Relaxed structures: P63/m AcBr3(10-11) on Pm-3m BaSnO3(100)

1 cell of AcBr3(10-11) on 4 of BaSnO3(100), with [1-210] along [010]; the film is strained by +2.0% and −2.2% in the plane and −0.5% along its normal. The learned potential PET-MAD placed the film on the substrate, for up to three pairs of terminations. DFT then relaxed up to 6 Å on each side of the interface, with the rest of the substrate held and the rest of the film rigid, and the same atoms of each slab alone.

The interface (10 Ac, 20 Ba, 30 Br, 60 O and 20 Sn atoms), relaxed in r2SCAN+rVV10:
140
Lattice="-8.2465 0 0 -4.1233 -8.2465 0 0 0 53.76" pbc="T T F"
O -10.311 -6.186 7.065
O -6.188 -6.186 7.065
O -6.188 -2.063 7.065
O -2.065 -2.063 7.065
Ba -8.245 -4.125 7.189
Ba -4.122 -4.125 7.189
Ba -8.245 -0.001 7.189
Ba -4.122 -0.001 7.189
Sn -10.309 -6.187 9.104
O -8.246 -6.187 9.126
Sn -6.186 -6.187 9.104
O -4.123 -6.187 9.126
O -10.308 -4.125 9.126
O -6.184 -4.125 9.126
O -8.246 -2.063 9.126
Sn -6.186 -2.064 9.104
O -4.123 -2.063 9.126
Sn -2.063 -2.064 9.104
O -6.184 -0.002 9.126
O -2.061 -0.002 9.126
O -10.309 -6.184 11.175
O -6.186 -6.184 11.175
Ba -8.249 -4.126 11.204
Ba -4.126 -4.126 11.204
O -6.186 -2.061 11.175
O -2.063 -2.061 11.175
Ba -4.126 -0.003 11.204
Ba -0.003 -0.003 11.204
Sn -10.308 -6.185 13.238
O -8.246 -6.185 13.238
Sn -6.185 -6.185 13.238
O -4.123 -6.185 13.238
O -6.185 -4.123 13.238
O -2.062 -4.123 13.238
O -8.246 -2.062 13.238
Sn -6.185 -2.062 13.238
O -4.123 -2.062 13.238
Sn -2.062 -2.062 13.238
O -6.185 0 13.238
O -2.062 0 13.238
O -10.308 -6.185 15.3
O -6.185 -6.185 15.3
Ba -8.247 -4.123 15.3
Ba -4.123 -4.123 15.3
O -6.185 -2.062 15.3
O -2.062 -2.062 15.3
Ba -4.123 0 15.3
Ba 0 0 15.3
Sn -10.308 -6.185 17.362
O -8.246 -6.185 17.362
Sn -6.185 -6.185 17.362
O -4.123 -6.185 17.362
O -6.185 -4.123 17.362
O -2.062 -4.123 17.362
O -8.246 -2.062 17.362
Sn -6.185 -2.062 17.362
O -4.123 -2.062 17.362
Sn -2.062 -2.062 17.362
O -6.185 0 17.362
O -2.062 0 17.362
O -10.308 -6.185 19.423
O -6.185 -6.185 19.423
Ba -8.247 -4.123 19.423
Ba -4.123 -4.123 19.423
O -6.185 -2.062 19.423
O -2.062 -2.062 19.423
Ba -4.123 0 19.423
Ba 0 0 19.423
O -4.122 -6.175 21.442
O -6.214 -4.124 21.442
O -4.119 -2.072 21.432
O -6.183 -8.243 21.517
Sn -10.31 -6.189 21.481
O -8.244 -6.21 21.521
Sn -6.18 -6.177 21.487
O -10.281 -4.128 21.467
Sn -6.181 -2.068 21.466
Sn -2.064 -2.065 21.49
O -8.249 -2.039 21.524
O -6.186 -0.006 21.49
Ba -4.126 -8.215 23.548
O -10.401 -6.148 23.545
Ba -8.265 -4.13 23.543
Ba -4.103 -4.145 23.526
O -6.073 -2.151 23.513
Ba -4.119 -0.013 23.522
O -6.077 -6.074 23.559
O -2.164 -2.148 23.565
O -8.245 -6.153 25.301
O -2.074 -0.015 25.317
O -8.221 -2.103 25.402
O -6.179 -0.025 25.45
Sn -6.222 -2.038 25.51
Sn -6.242 -6.251 25.607
Sn -10.243 -6.237 25.596
Sn -2.009 -2.008 25.619
O -4.099 -6.067 25.747
O -2.227 -4.098 25.701
O -6.05 -4.095 25.838
O -4.197 -2.163 25.904
Ac -4.096 -4.18 27.461
Br -6.259 -6.423 28.212
Br -9.908 -6.088 28.241
Br -1.946 -1.914 28.255
Br -7.275 -0.372 30.147
Br -5.086 -3.119 30.234
Ac -4.183 -0.146 30.193
Br -6.447 -6.509 31.556
Br -2.009 -1.941 31.683
Br -2.815 -5.481 32.113
Ac -4.101 -8.161 33.08
Br -5.003 -0.245 33.097
Ac -4.055 -3.168 33.8
Br -7.322 -2.97 33.967
Br -5.392 -5.86 34.777
Br -2.099 -1.04 35.231
Br -10.122 -4.721 35.579
Br -10.948 -8.15 36.034
Br -4.894 -2.793 36.852
Ac -8.164 -2.597 37.019
Ac -4.055 -5.735 37.684
Br -7.322 -5.537 37.851
Br -1.269 -0.18 38.661
Br -2.099 -3.606 39.115
Br -10.122 -7.288 39.463
Br -6.824 -2.471 39.919
Br -4.894 -5.36 40.736
Ac -8.164 -5.163 40.903
Ac -8.178 -0.055 41.568
Br -7.311 -8.137 41.682
Br -9.571 -2.781 42.488
Br -10.284 -6.233 43.12
Br -5.99 -1.748 43.204
Br -6.759 -5.19 43.737
Br -4.908 -8.059 44.634
Ac -8.19 -8.018 44.77
Ac -8.193 -2.849 45.265
Br -2.908 -2.461 45.98
Br -8.578 -5.611 46.782
Br -6.224 -1.064 46.832

The strained slab of P63/m AcBr3(10-11) alone (10 Ac and 30 Br atoms), relaxed in r2SCAN+rVV10:
40
Lattice="-8.2465 0 0 -4.1233 -8.2465 0 0 0 32" pbc="T T F"
Br -5.975 -7.449 6.506
Br -3.571 -2.884 6.569
Br -9.315 -6.046 7.35
Ac -4.028 -5.644 8.009
Ac -4.013 -0.481 8.512
Br -7.258 -0.409 8.716
Br -5.372 -3.306 9.591
Br -6.223 -6.751 10.071
Br -1.899 -2.15 10.265
Br -10.949 -5.626 10.835
Br -4.913 -0.303 11.602
Ac -8.154 -0.116 11.772
Ac -4.03 -3.233 12.453
Br -7.298 -3.035 12.621
Br -5.368 -5.925 13.431
Br -2.074 -1.105 13.884
Br -10.097 -4.787 14.233
Br -10.923 -8.215 14.688
Br -4.869 -2.858 15.506
Ac -8.14 -2.662 15.673
Ac -4.03 -5.8 16.338
Br -7.298 -5.602 16.505
Br -1.244 -0.245 17.315
Br -2.074 -3.671 17.769
Br -10.097 -7.353 18.117
Br -6.8 -2.536 18.573
Br -4.869 -5.425 19.39
Ac -8.14 -5.229 19.557
Ac -8.154 -0.12 20.222
Br -7.286 -8.202 20.336
Br -9.547 -2.846 21.142
Br -10.259 -6.298 21.773
Br -5.965 -1.813 21.858
Br -6.734 -5.255 22.391
Br -4.883 -8.124 23.288
Ac -8.165 -8.083 23.424
Ac -8.168 -2.914 23.918
Br -2.884 -2.526 24.633
Br -8.553 -5.676 25.436
Br -6.199 -1.129 25.486

The interface (10 Ac, 20 Ba, 30 Br, 60 O and 20 Sn atoms), relaxed in r2SCAN+rVV10:
140
Lattice="-8.2465 0 0 -4.1233 -8.2465 0 0 0 53.76" pbc="T T F"
Sn -10.31 -6.186 6.812
O -8.248 -6.188 6.794
Sn -6.187 -6.186 6.812
O -4.124 -6.188 6.794
O -10.306 -4.125 6.794
O -6.182 -4.125 6.794
O -8.248 -2.064 6.794
Sn -6.187 -2.063 6.812
O -4.124 -2.064 6.794
Sn -2.063 -2.063 6.812
O -6.182 -0.002 6.794
O -2.059 -0.002 6.794
O -10.308 -6.186 8.838
O -6.185 -6.186 8.838
Ba -8.248 -4.127 8.785
Ba -4.125 -4.127 8.785
O -6.185 -2.063 8.838
O -2.062 -2.063 8.838
Ba -4.125 -0.003 8.785
Ba -0.002 -0.003 8.785
Sn -10.307 -6.187 10.9
O -8.246 -6.185 10.895
Sn -6.184 -6.187 10.9
O -4.122 -6.185 10.895
O -10.306 -4.125 10.895
O -6.183 -4.125 10.895
O -8.246 -2.062 10.895
Sn -6.184 -2.063 10.9
O -4.122 -2.062 10.895
Sn -2.061 -2.063 10.9
O -6.183 -0.002 10.895
O -2.059 -0.002 10.895
O -10.308 -6.185 12.955
O -6.185 -6.185 12.955
Ba -8.247 -4.123 12.955
Ba -4.123 -4.123 12.955
O -6.185 -2.062 12.955
O -2.062 -2.062 12.955
Ba -4.123 0 12.955
Ba 0 0 12.955
Sn -10.308 -6.185 15.017
O -8.246 -6.185 15.017
Sn -6.185 -6.185 15.017
O -4.123 -6.185 15.017
O -6.185 -4.123 15.017
O -2.062 -4.123 15.017
O -8.246 -2.062 15.017
Sn -6.185 -2.062 15.017
O -4.123 -2.062 15.017
Sn -2.062 -2.062 15.017
O -6.185 0 15.017
O -2.062 0 15.017
O -10.308 -6.185 17.078
O -6.185 -6.185 17.078
Ba -8.247 -4.123 17.078
Ba -4.123 -4.123 17.078
O -6.185 -2.062 17.078
O -2.062 -2.062 17.078
Ba -4.123 0 17.078
Ba 0 0 17.078
Sn -10.308 -6.185 19.14
O -8.246 -6.185 19.14
Sn -6.185 -6.185 19.14
O -4.123 -6.185 19.14
O -6.185 -4.123 19.14
O -2.062 -4.123 19.14
O -8.246 -2.062 19.14
Sn -6.185 -2.062 19.14
O -4.123 -2.062 19.14
Sn -2.062 -2.062 19.14
O -6.185 0 19.14
O -2.062 0 19.14
O -10.316 -6.18 21.196
O -6.179 -6.208 21.201
Ba -8.252 -4.12 21.179
Ba -4.121 -4.121 21.167
O -6.196 -2.056 21.199
O -2.054 -2.051 21.208
Ba -4.121 -0.005 21.177
Ba -0.004 -0.003 21.182
O -8.247 -6.198 23.215
O -4.126 -6.191 23.243
O -10.3 -4.124 23.228
O -6.195 -4.116 23.208
O -4.119 -2.047 23.23
O -6.193 0.001 23.229
Sn -10.304 -6.187 23.265
Sn -6.192 -6.189 23.268
O -8.257 -2.056 23.284
Sn -6.19 -2.053 23.269
Sn -2.062 -2.067 23.302
O -2.056 -0.013 23.303
Ba -4.147 -4.124 25.091
Ba -12.347 -8.223 25.22
Ba -8.266 -8.23 25.188
Ba -8.224 -4.13 25.191
O -10.284 -6.206 25.303
O -6.217 -6.147 25.298
O -6.17 -2.046 25.299
O -2.095 -2.131 25.383
Br -6.14 -8.169 28.146
Br -4.419 -4.783 28.232
Br -7.789 -3.185 28.696
Ac -2.484 -2.731 29.394
Ac -6.673 -5.809 30.111
Br -9.851 -5.737 30.226
Br -3.86 -0.406 31.074
Br -4.714 -3.793 31.586
Br -4.505 -7.465 31.777
Br -9.431 -2.689 32.262
Br -7.528 -5.61 33.155
Ac -10.775 -5.41 33.266
Ac -2.521 -0.297 33.944
Br -5.788 -0.099 34.112
Br -3.858 -2.989 34.922
Br -4.688 -6.415 35.376
Br -8.588 -1.851 35.724
Br -9.414 -5.279 36.179
Br -7.483 -8.169 36.997
Ac -10.754 -7.972 37.164
Ac -2.521 -2.864 37.829
Br -5.788 -2.666 37.996
Br -3.858 -5.556 38.806
Br -0.565 -0.736 39.26
Br -8.588 -4.417 39.608
Br -9.414 -7.846 40.063
Br -3.359 -2.489 40.881
Ac -6.63 -2.293 41.048
Ac -10.767 -5.431 41.713
Br -5.777 -5.266 41.827
Br -12.161 -8.156 42.633
Br -8.579 -7.124 43.349
Br -8.75 -3.362 43.264
Br -5.224 -2.319 43.882
Br -3.374 -5.188 44.778
Ac -6.655 -5.147 44.915
Ac -10.782 -8.224 45.409
Br -5.497 -7.836 46.124
Br -7.043 -2.74 46.927
Br -8.813 -6.44 46.977
